Relaxed structures from a DFT study of AlMe2Cl adsorbed on bare RuAl(110)

They can include metastable forms and reference structures, such as a clean host or a free molecule. Learned potentials proposed many of the starting structures, and made any amorphous part.

A slab (Al33C2ClH6Ru32), relaxed in r2SCAN+rVV10 with the first 32 atoms held:
74
Lattice="11.9071 0 0 -5.9535 8.4196 0 0 0 27" pbc="T T F"
Al 1.488 0 5
Al 4.465 0 5
Al 7.442 0 5
Al 10.419 0 5
Ru 0 2.105 5
Ru 2.977 2.105 5
Ru 5.954 2.105 5
Ru 8.93 2.105 5
Al -1.488 4.21 5
Al 1.488 4.21 5
Al 4.465 4.21 5
Al 7.442 4.21 5
Ru -2.977 6.315 5
Ru 0 6.315 5
Ru 2.977 6.315 5
Ru 5.954 6.315 5
Ru 0 0 7.105
Ru 2.977 0 7.105
Ru 5.954 0 7.105
Ru 8.93 0 7.105
Al -1.488 2.105 7.105
Al 1.488 2.105 7.105
Al 4.465 2.105 7.105
Al 7.442 2.105 7.105
Ru -2.977 4.21 7.105
Ru 0 4.21 7.105
Ru 2.977 4.21 7.105
Ru 5.954 4.21 7.105
Al -4.465 6.315 7.105
Al -1.488 6.315 7.105
Al 1.488 6.315 7.105
Al 4.465 6.315 7.105
Al 4.461 0.001 9.179
Ru -0.002 2.105 9.185
Ru 2.968 2.117 9.187
Ru 5.964 2.113 9.189
Ru 8.932 2.112 9.19
Al -1.48 4.208 9.194
Al 1.493 4.207 9.211
Al 7.423 4.208 9.208
Ru -2.972 6.305 9.185
Ru -0.003 6.312 9.187
Ru 2.979 6.303 9.196
Ru 5.951 6.304 9.192
Al -4.462 8.417 9.188
Al 1.492 8.418 9.188
Al 4.463 8.418 9.177
Al 4.465 4.203 9.27
Al 4.47 2.108 11.192
Ru 8.958 0.008 11.274
Ru 11.881 0.002 11.272
Al -1.487 2.131 11.287
Al 1.476 2.079 11.267
Al 7.442 2.088 11.28
Ru -2.98 4.215 11.26
Ru 0.003 4.217 11.288
Al -4.462 6.341 11.255
Al -1.491 6.305 11.297
Al 1.488 6.345 11.265
Al 4.474 6.277 11.258
Ru -2.967 8.409 11.281
Ru -0.011 8.403 11.269
Ru 2.914 4.187 11.426
Ru 6.003 4.208 11.505
Al 4.58 3.571 13.461
H 6.769 5.63 13.746
C 6.381 4.615 13.787
Cl 2.742 4.761 13.913
H 7.174 3.944 14.116
H 3.7 1.394 14.485
H 5.463 1.398 14.513
C 4.578 2.023 14.662
H 5.709 4.704 14.673
H 4.553 2.324 15.715

A slab (Al33C2ClH6Ru32), relaxed in r2SCAN+rVV10 with the first 32 atoms held:
74
Lattice="11.9071 0 0 -5.9535 8.4196 0 0 0 27" pbc="T T F"
Al 1.488 0 5
Al 4.465 0 5
Al 7.442 0 5
Al 10.419 0 5
Ru 0 2.105 5
Ru 2.977 2.105 5
Ru 5.954 2.105 5
Ru 8.93 2.105 5
Al -1.488 4.21 5
Al 1.488 4.21 5
Al 4.465 4.21 5
Al 7.442 4.21 5
Ru -2.977 6.315 5
Ru 0 6.315 5
Ru 2.977 6.315 5
Ru 5.954 6.315 5
Ru 0 0 7.105
Ru 2.977 0 7.105
Ru 5.954 0 7.105
Ru 8.93 0 7.105
Al -1.488 2.105 7.105
Al 1.488 2.105 7.105
Al 4.465 2.105 7.105
Al 7.442 2.105 7.105
Ru -2.977 4.21 7.105
Ru 0 4.21 7.105
Ru 2.977 4.21 7.105
Ru 5.954 4.21 7.105
Al -4.465 6.315 7.105
Al -1.488 6.315 7.105
Al 1.488 6.315 7.105
Al 4.465 6.315 7.105
Al 1.485 0.003 9.188
Al 4.467 0.002 9.177
Al 7.438 0.001 9.188
Al 10.423 -0.001 9.179
Ru -0.004 2.115 9.186
Ru 2.98 2.116 9.192
Ru 5.951 2.116 9.197
Ru 8.934 2.107 9.187
Al -1.498 4.212 9.194
Al 1.508 4.212 9.207
Al 7.438 4.213 9.211
Ru -2.974 6.315 9.185
Ru -0.002 6.307 9.19
Ru 2.966 6.307 9.189
Ru 5.963 6.302 9.187
Al 4.466 4.217 9.27
Al 4.461 6.311 11.192
Ru 8.942 0.016 11.269
Ru 11.896 0.011 11.281
Al -1.486 2.115 11.297
Al 1.486 2.077 11.254
Al 4.455 2.144 11.259
Al 7.443 2.074 11.265
Ru 0.004 4.205 11.259
Ru 8.927 4.202 11.29
Al -4.453 6.341 11.267
Al -1.49 6.289 11.288
Al 1.488 6.332 11.281
Ru -2.95 8.418 11.273
Ru -0.027 8.412 11.274
Ru 6.018 4.233 11.425
Ru 2.926 4.211 11.507
Al 4.359 4.848 13.46
H 2.089 2.853 13.738
C 2.549 3.835 13.794
Cl 6.194 3.652 13.912
H 1.81 4.551 14.155
H 3.51 7.047 14.49
H 5.274 6.995 14.517
H 3.236 3.674 14.658
C 4.371 6.393 14.662
H 4.352 6.086 15.713

A slab (Al33C2ClH6Ru32), relaxed in r2SCAN+rVV10 with the first 32 atoms held:
74
Lattice="11.9071 0 0 -5.9535 8.4196 0 0 0 27" pbc="T T F"
Al 1.488 0 5
Al 4.465 0 5
Al 7.442 0 5
Al 10.419 0 5
Ru 0 2.105 5
Ru 2.977 2.105 5
Ru 5.954 2.105 5
Ru 8.93 2.105 5
Al -1.488 4.21 5
Al 1.488 4.21 5
Al 4.465 4.21 5
Al 7.442 4.21 5
Ru -2.977 6.315 5
Ru 0 6.315 5
Ru 2.977 6.315 5
Ru 5.954 6.315 5
Ru 0 0 7.105
Ru 2.977 0 7.105
Ru 5.954 0 7.105
Ru 8.93 0 7.105
Al -1.488 2.105 7.105
Al 1.488 2.105 7.105
Al 4.465 2.105 7.105
Al 7.442 2.105 7.105
Ru -2.977 4.21 7.105
Ru 0 4.21 7.105
Ru 2.977 4.21 7.105
Ru 5.954 4.21 7.105
Al -4.465 6.315 7.105
Al -1.488 6.315 7.105
Al 1.488 6.315 7.105
Al 4.465 6.315 7.105
Al 7.46 4.207 9.146
Al 1.5 0.007 9.195
Al 10.418 0.003 9.184
Ru -0.005 2.108 9.192
Ru 2.988 2.112 9.205
Ru 5.952 2.101 9.203
Ru 8.925 2.093 9.194
Al -1.502 4.204 9.192
Al 1.501 4.21 9.198
Al 4.461 4.22 9.226
Ru -2.982 6.32 9.184
Ru -0.003 6.305 9.185
Ru 2.984 6.309 9.2
Ru 5.955 6.325 9.192
Al -1.486 8.406 9.226
Al 1.471 8.409 9.195
Ru -0.008 0.017 11.276
Al 1.504 2.079 11.261
Al 7.428 2.058 11.3
Al 10.394 2.109 11.302
Al 4.477 2.206 11.25
Ru -0.008 4.188 11.259
Ru 6.047 4.237 11.292
Ru 8.857 4.2 11.282
Al -1.506 6.242 11.251
Al 1.456 6.34 11.256
Al 4.475 6.311 11.262
Al -4.438 6.38 11.282
Ru 2.972 8.411 11.271
Ru -2.945 8.399 11.351
Ru -0.034 8.375 11.363
Ru 2.916 4.241 11.464
Cl 4.449 0.747 13.233
Al 4.553 4.211 13.273
H 1.364 4.069 13.559
C 2.444 4.057 13.724
H 2.638 3.126 14.271
H 2.619 4.894 14.412
H 6.444 4.221 15
C 5.356 4.291 15.05
H 5.103 5.237 15.539
H 4.987 3.48 15.683

A slab (Al33C2ClH6Ru32), relaxed in r2SCAN+rVV10 with the first 32 atoms held:
74
Lattice="11.9071 0 0 -5.9535 8.4196 0 0 0 27" pbc="T T F"
Al 1.488 0 5
Al 4.465 0 5
Al 7.442 0 5
Al 10.419 0 5
Ru 0 2.105 5
Ru 2.977 2.105 5
Ru 5.954 2.105 5
Ru 8.93 2.105 5
Al -1.488 4.21 5
Al 1.488 4.21 5
Al 4.465 4.21 5
Al 7.442 4.21 5
Ru -2.977 6.315 5
Ru 0 6.315 5
Ru 2.977 6.315 5
Ru 5.954 6.315 5
Ru 0 0 7.105
Ru 2.977 0 7.105
Ru 5.954 0 7.105
Ru 8.93 0 7.105
Al -1.488 2.105 7.105
Al 1.488 2.105 7.105
Al 4.465 2.105 7.105
Al 7.442 2.105 7.105
Ru -2.977 4.21 7.105
Ru 0 4.21 7.105
Ru 2.977 4.21 7.105
Ru 5.954 4.21 7.105
Al -4.465 6.315 7.105
Al -1.488 6.315 7.105
Al 1.488 6.315 7.105
Al 4.465 6.315 7.105
Al 1.472 8.417 9.141
Al 1.475 0.004 9.201
Al 10.426 0.013 9.228
Ru -0.007 2.105 9.202
Ru 2.98 2.096 9.183
Ru 5.959 2.11 9.183
Ru 8.929 2.113 9.191
Al -1.491 4.215 9.185
Al 1.507 4.2 9.195
Al 4.465 4.196 9.225
Al 7.43 4.217 9.195
Ru -2.973 6.319 9.195
Ru 0.006 6.304 9.195
Ru 2.979 6.311 9.202
Ru 5.941 6.324 9.205
Al -1.476 8.415 9.191
Al 4.49 2.023 11.248
Ru 8.828 0.028 11.292
Al 1.528 2.127 11.256
Al 10.399 2.106 11.264
Al 7.414 2.174 11.279
Ru -2.974 4.234 11.275
Ru 0.005 4.192 11.269
Al -1.461 6.313 11.306
Al 1.508 6.252 11.301
Al 7.419 6.295 11.265
Al 4.451 6.422 11.25
Ru -2.964 8.393 11.262
Ru 0.084 8.398 11.277
Ru 3.018 4.162 11.357
Ru 5.918 4.188 11.358
Ru 0.055 0.04 11.464
Cl 4.484 4.97 13.234
Al 10.321 0.007 13.275
H -4.359 8.256 13.56
C -5.438 8.25 13.729
H 6.268 7.317 14.271
H 0.348 0.666 14.422
H 8.426 0.009 14.997
C 9.512 0.097 15.049
H 9.749 1.053 15.525
H 3.939 7.721 15.695

A slab (Al33C2ClH6Ru32), relaxed in r2SCAN+rVV10 with the first 32 atoms held:
74
Lattice="11.9071 0 0 -5.9535 8.4196 0 0 0 27" pbc="T T F"
Al 1.488 0 5
Al 4.465 0 5
Al 7.442 0 5
Al 10.419 0 5
Ru 0 2.105 5
Ru 2.977 2.105 5
Ru 5.954 2.105 5
Ru 8.93 2.105 5
Al -1.488 4.21 5
Al 1.488 4.21 5
Al 4.465 4.21 5
Al 7.442 4.21 5
Ru -2.977 6.315 5
Ru 0 6.315 5
Ru 2.977 6.315 5
Ru 5.954 6.315 5
Ru 0 0 7.105
Ru 2.977 0 7.105
Ru 5.954 0 7.105
Ru 8.93 0 7.105
Al -1.488 2.105 7.105
Al 1.488 2.105 7.105
Al 4.465 2.105 7.105
Al 7.442 2.105 7.105
Ru -2.977 4.21 7.105
Ru 0 4.21 7.105
Ru 2.977 4.21 7.105
Ru 5.954 4.21 7.105
Al -4.465 6.315 7.105
Al -1.488 6.315 7.105
Al 1.488 6.315 7.105
Al 4.465 6.315 7.105
Al 4.482 4.212 9.141
Al 7.442 0.014 9.225
Al 10.4 0.01 9.195
Ru 0.007 2.105 9.202
Ru 2.978 2.097 9.191
Ru 5.948 2.1 9.183
Ru 8.927 2.114 9.183
Al -1.475 4.206 9.201
Al 1.481 4.197 9.228
Al 7.43 4.215 9.192
Ru -2.98 6.31 9.194
Ru 0.013 6.305 9.205
Ru 2.975 6.318 9.202
Ru 5.948 6.325 9.195
Al -4.463 8.414 9.185
Al -1.476 8.412 9.195
Al 7.418 2.187 11.248
Ru -0.005 0.018 11.269
Al 4.493 2.036 11.279
Al 1.509 2.104 11.263
Al 10.379 2.084 11.257
Ru -2.99 4.237 11.262
Ru 3.08 4.182 11.292
Ru 5.87 4.231 11.276
Al 1.502 6.207 11.251
Al -1.465 6.335 11.265
Al 7.414 6.316 11.306
Al 4.446 6.377 11.301
Ru -2.979 8.395 11.275
Ru 5.99 0.022 11.358
Ru 8.889 0.048 11.357
Ru -0.055 4.17 11.464
Cl 1.47 7.659 13.234
Al 1.586 4.198 13.274
H -1.596 4.387 13.561
C -0.517 4.384 13.726
H -0.308 5.315 14.268
H -0.354 3.548 14.419
C 2.389 4.099 15.05
H 3.477 4.152 15
H 2.119 3.157 15.536
H 2.033 4.914 15.687

A slab (Al33C2ClH6Ru32), relaxed in r2SCAN+rVV10 with the first 32 atoms held:
74
Lattice="11.9071 0 0 -5.9535 8.4196 0 0 0 27" pbc="T T F"
Al 1.488 0 5
Al 4.465 0 5
Al 7.442 0 5
Al 10.419 0 5
Ru 0 2.105 5
Ru 2.977 2.105 5
Ru 5.954 2.105 5
Ru 8.93 2.105 5
Al -1.488 4.21 5
Al 1.488 4.21 5
Al 4.465 4.21 5
Al 7.442 4.21 5
Ru -2.977 6.315 5
Ru 0 6.315 5
Ru 2.977 6.315 5
Ru 5.954 6.315 5
Ru 0 0 7.105
Ru 2.977 0 7.105
Ru 5.954 0 7.105
Ru 8.93 0 7.105
Al -1.488 2.105 7.105
Al 1.488 2.105 7.105
Al 4.465 2.105 7.105
Al 7.442 2.105 7.105
Ru -2.977 4.21 7.105
Ru 0 4.21 7.105
Ru 2.977 4.21 7.105
Ru 5.954 4.21 7.105
Al -4.465 6.315 7.105
Al -1.488 6.315 7.105
Al 1.488 6.315 7.105
Al 4.465 6.315 7.105
Al 1.493 -0.001 9.179
Al 4.462 0.003 9.188
Al 7.444 0.002 9.177
Al 10.415 0.001 9.188
Ru 0.003 2.107 9.187
Ru 2.972 2.115 9.185
Ru 5.957 2.116 9.192
Ru 8.928 2.116 9.197
Al -1.493 4.213 9.211
Al 1.479 4.212 9.194
Al 4.484 4.212 9.207
Ru -2.967 6.303 9.187
Ru 0.002 6.315 9.185
Ru 2.975 6.307 9.19
Ru 5.943 6.307 9.189
Al 7.443 4.217 9.27
Al 7.437 6.311 11.193
Ru 0.012 0.016 11.269
Ru 2.966 0.011 11.281
Al 1.491 2.115 11.296
Al 4.462 2.078 11.254
Al 7.432 2.144 11.259
Al 10.42 2.074 11.265
Ru -0.003 4.203 11.289
Ru 2.98 4.205 11.259
Al -1.476 6.341 11.267
Al 1.486 6.289 11.288
Al 4.465 6.332 11.281
Ru 0.026 8.418 11.273
Ru 2.95 8.412 11.274
Ru -2.913 4.232 11.425
Ru 5.902 4.212 11.507
Al 7.337 4.846 13.459
H 5.06 2.858 13.735
C 5.526 3.837 13.795
Cl 9.169 3.648 13.913
H 4.793 4.556 14.16
H -3.654 6.992 14.522
H 6.49 7.049 14.481
H 6.214 3.668 14.657
C 7.348 6.393 14.66
H 7.319 6.088 15.712

A slab (Al33C2ClH6Ru32), relaxed in rev-vdW-DF2 with the first 32 atoms held:
74
Lattice="11.9714 0 0 -5.9857 8.465 0 0 0 27.1458" pbc="T T F"
Al 1.496 0 5.027
Al 4.489 0 5.027
Al 7.482 0 5.027
Al 10.475 0 5.027
Ru 0 2.116 5.027
Ru 2.993 2.116 5.027
Ru 5.986 2.116 5.027
Ru 8.978 2.116 5.027
Al -1.496 4.233 5.027
Al 1.496 4.233 5.027
Al 4.489 4.233 5.027
Al 7.482 4.233 5.027
Ru -2.993 6.349 5.027
Ru 0 6.349 5.027
Ru 2.993 6.349 5.027
Ru 5.986 6.349 5.027
Ru 0 0 7.143
Ru 2.993 0 7.143
Ru 5.986 0 7.143
Ru 8.978 0 7.143
Al -1.496 2.116 7.143
Al 1.496 2.116 7.143
Al 4.489 2.116 7.143
Al 7.482 2.116 7.143
Ru -2.993 4.233 7.143
Ru 0 4.233 7.143
Ru 2.993 4.233 7.143
Ru 5.986 4.233 7.143
Al -4.489 6.349 7.143
Al -1.496 6.349 7.143
Al 1.496 6.349 7.143
Al 4.489 6.349 7.143
Al 4.486 0.002 9.231
Al 7.485 -0.001 9.218
Al 10.471 0 9.23
Ru 0.002 2.12 9.237
Ru 2.988 2.127 9.234
Ru 5.99 2.126 9.24
Ru 8.976 2.128 9.244
Al 1.489 4.234 9.233
Ru -2.983 6.335 9.236
Ru 0.002 6.346 9.234
Ru 2.992 6.338 9.24
Ru 5.974 6.338 9.238
Al -4.485 8.464 9.22
Al -1.506 4.235 9.253
Al 4.514 4.233 9.254
Al 7.481 4.239 9.32
Ru 0.009 0.023 11.309
Ru 2.982 0.015 11.322
Al 4.489 2.09 11.333
Al 10.47 2.09 11.349
Al 7.476 2.151 11.335
Ru -0.003 4.228 11.326
Ru 2.995 4.229 11.303
Al 7.475 6.358 11.261
Ru 0.029 8.463 11.313
Ru 2.965 8.458 11.314
Al 1.498 2.13 11.384
Al 1.496 6.324 11.373
Al -1.486 6.382 11.352
Al 4.493 6.369 11.365
Ru -2.93 4.262 11.47
Ru 5.936 4.233 11.558
Al 7.357 4.869 13.523
H 5.216 2.74 13.799
C 5.556 3.78 13.843
Cl 9.203 3.654 13.966
H 4.723 4.421 14.16
H -3.724 7.032 14.594
H 6.47 7.037 14.605
H 6.222 3.726 14.747
C 7.358 6.402 14.756
H 7.37 6.076 15.809

A slab (Al33C2ClH6Ru32), relaxed in vdW-DF2 with the first 32 atoms held:
74
Lattice="12.2309 0 0 -6.1155 8.6486 0 0 0 27.7344" pbc="T T F"
Al 1.528 0 5.136
Al 4.586 0 5.136
Al 7.644 0 5.136
Al 10.702 0 5.136
Ru 0 2.162 5.136
Ru 3.058 2.162 5.136
Ru 6.116 2.162 5.136
Ru 9.173 2.162 5.136
Al -1.529 4.324 5.136
Al 1.529 4.324 5.136
Al 4.586 4.324 5.136
Al 7.644 4.324 5.136
Ru -3.058 6.487 5.136
Ru 0 6.487 5.136
Ru 3.058 6.487 5.136
Ru 6.116 6.487 5.136
Ru 0 0 7.298
Ru 3.058 0 7.298
Ru 6.116 0 7.298
Ru 9.173 0 7.298
Al -1.528 2.162 7.298
Al 1.529 2.162 7.298
Al 4.586 2.162 7.298
Al 7.644 2.162 7.298
Ru -3.058 4.324 7.298
Ru 0 4.324 7.298
Ru 3.058 4.324 7.298
Ru 6.116 4.324 7.298
Al -4.586 6.487 7.298
Al -1.528 6.487 7.298
Al 1.529 6.487 7.298
Al 4.586 6.487 7.298
Al 7.641 0.001 9.422
Al 10.707 0.005 9.43
Ru 0.005 2.171 9.436
Ru 3.056 2.156 9.432
Ru 6.111 2.167 9.442
Ru 9.174 2.173 9.442
Al 1.542 4.324 9.434
Al 4.569 4.325 9.411
Ru -3.056 6.475 9.443
Ru 0.004 6.477 9.435
Ru 3.056 6.492 9.433
Ru 6.111 6.48 9.443
Al -4.589 8.645 9.423
Al -1.524 8.642 9.429
Al -1.55 4.324 9.462
Al 7.667 4.324 9.473
Ru 0.017 0.011 11.57
Ru 3.052 0.001 11.564
Ru 9.156 0.001 11.564
Al 4.584 2.14 11.602
Al 10.708 2.143 11.594
Al 1.544 2.178 11.622
Al 7.641 2.18 11.57
Ru 0.022 4.322 11.556
Ru 3.104 4.323 11.586
Ru 6.098 4.337 11.608
Al -1.52 6.5 11.591
Al 1.541 6.466 11.619
Al 4.577 6.516 11.608
Al 7.645 6.478 11.573
Ru 0.016 8.642 11.577
Ru -3.023 4.324 11.746
Al 7.058 4.433 14.182
Cl -2.861 4.282 14.324
H 6.839 1.851 14.643
H 7.165 7.027 14.605
H 5.277 2.647 14.893
H 5.531 6.42 14.909
C 6.358 2.759 15.018
C 6.594 6.186 15.014
H 6.564 2.83 16.093
H 6.819 6.121 16.086

A slab (Al33C2ClH6Ru32), relaxed in rev-vdW-DF2 with the first 32 atoms held:
74
Lattice="11.9714 0 0 -5.9857 8.465 0 0 0 27.1458" pbc="T T F"
Al 1.496 0 5.027
Al 4.489 0 5.027
Al 7.482 0 5.027
Al 10.475 0 5.027
Ru 0 2.116 5.027
Ru 2.993 2.116 5.027
Ru 5.986 2.116 5.027
Ru 8.978 2.116 5.027
Al -1.496 4.233 5.027
Al 1.496 4.233 5.027
Al 4.489 4.233 5.027
Al 7.482 4.233 5.027
Ru -2.993 6.349 5.027
Ru 0 6.349 5.027
Ru 2.993 6.349 5.027
Ru 5.986 6.349 5.027
Ru 0 0 7.143
Ru 2.993 0 7.143
Ru 5.986 0 7.143
Ru 8.978 0 7.143
Al -1.496 2.116 7.143
Al 1.496 2.116 7.143
Al 4.489 2.116 7.143
Al 7.482 2.116 7.143
Ru -2.993 4.233 7.143
Ru 0 4.233 7.143
Ru 2.993 4.233 7.143
Ru 5.986 4.233 7.143
Al -4.489 6.349 7.143
Al -1.496 6.349 7.143
Al 1.496 6.349 7.143
Al 4.489 6.349 7.143
Al 4.509 0 9.233
Al 10.461 0.004 9.239
Ru 0.011 2.12 9.243
Ru 2.987 2.101 9.245
Ru 5.98 2.122 9.238
Ru 8.978 2.126 9.233
Al 4.493 4.234 9.193
Al 7.492 4.237 9.247
Ru -2.994 6.348 9.239
Ru 0.014 6.339 9.245
Al -4.494 8.455 9.22
Al 7.476 0.021 9.266
Al -1.497 4.229 9.259
Al 1.495 4.223 9.261
Ru 5.981 6.348 9.256
Ru 2.985 6.36 9.252
Ru 2.985 0.004 11.299
Al 10.462 2.027 11.314
Al 1.475 2.12 11.348
Al 7.479 2.224 11.332
Ru 3.046 4.204 11.346
Ru 5.923 4.266 11.301
Al 1.479 6.246 11.33
Al -1.473 6.42 11.319
Ru 6.002 8.434 11.31
Ru 6.015 0.047 11.401
Ru 8.922 0.035 11.385
Al 4.51 2.092 11.383
Ru -2.921 4.235 11.413
Al -4.463 6.313 11.397
Al 4.443 6.382 11.414
Ru -0.112 4.208 11.526
Al 1.602 4.236 13.319
H -2.602 4.363 13.261
C -1.422 4.402 13.288
Cl 1.479 7.799 13.307
H -1.271 5.325 13.869
H -1.227 3.551 13.96
C 1.646 4.22 15.277
H 1.224 3.283 15.673
H 2.676 4.315 15.651
H 1.056 5.056 15.683

A slab (Al33C2ClH6Ru32), relaxed in vdW-DF2 with the first 32 atoms held:
74
Lattice="12.2309 0 0 -6.1155 8.6486 0 0 0 27.7344" pbc="T T F"
Al 1.528 0 5.136
Al 4.586 0 5.136
Al 7.644 0 5.136
Al 10.702 0 5.136
Ru 0 2.162 5.136
Ru 3.058 2.162 5.136
Ru 6.116 2.162 5.136
Ru 9.173 2.162 5.136
Al -1.529 4.324 5.136
Al 1.529 4.324 5.136
Al 4.586 4.324 5.136
Al 7.644 4.324 5.136
Ru -3.058 6.487 5.136
Ru 0 6.487 5.136
Ru 3.058 6.487 5.136
Ru 6.116 6.487 5.136
Ru 0 0 7.298
Ru 3.058 0 7.298
Ru 6.116 0 7.298
Ru 9.173 0 7.298
Al -1.528 2.162 7.298
Al 1.529 2.162 7.298
Al 4.586 2.162 7.298
Al 7.644 2.162 7.298
Ru -3.058 4.324 7.298
Ru 0 4.324 7.298
Ru 3.058 4.324 7.298
Ru 6.116 4.324 7.298
Al -4.586 6.487 7.298
Al -1.528 6.487 7.298
Al 1.529 6.487 7.298
Al 4.586 6.487 7.298
Al 10.679 0.011 9.444
Ru 0.007 2.165 9.447
Ru 3.058 2.156 9.436
Ru 6.109 2.156 9.427
Ru 9.172 2.172 9.427
Al -1.504 4.32 9.445
Al 4.601 4.328 9.387
Al 7.628 4.328 9.429
Ru -3.06 6.48 9.437
Ru 3.053 6.489 9.45
Ru 6.112 6.499 9.436
Al -4.583 8.643 9.424
Al -1.511 8.643 9.446
Al 7.644 0.016 9.46
Al 1.513 4.309 9.482
Ru 0.014 6.475 9.459
Ru -3.064 4.354 11.541
Ru 6.164 0.042 11.637
Ru 9.123 0.064 11.631
Al 1.544 2.149 11.57
Al 4.612 2.09 11.6
Al 10.669 2.127 11.575
Al 7.619 2.265 11.566
Ru 3.138 4.292 11.6
Ru 6.028 4.351 11.567
Al 1.54 6.364 11.562
Al -1.504 6.516 11.581
Al 4.559 6.549 11.613
Al 7.619 6.472 11.632
Ru -6.111 8.647 11.561
Ru -3.073 8.62 11.567
Ru -0.051 4.277 11.776
Al 1.646 4.3 13.672
Cl 1.515 7.774 13.679
H -1.379 4.42 13.946
C -0.355 4.4 14.314
H -0.222 5.315 14.902
H -0.288 3.531 14.978
H 3.778 4.256 15.165
C 2.706 4.156 15.341
H 2.53 3.179 15.806
H 2.399 4.927 16.054
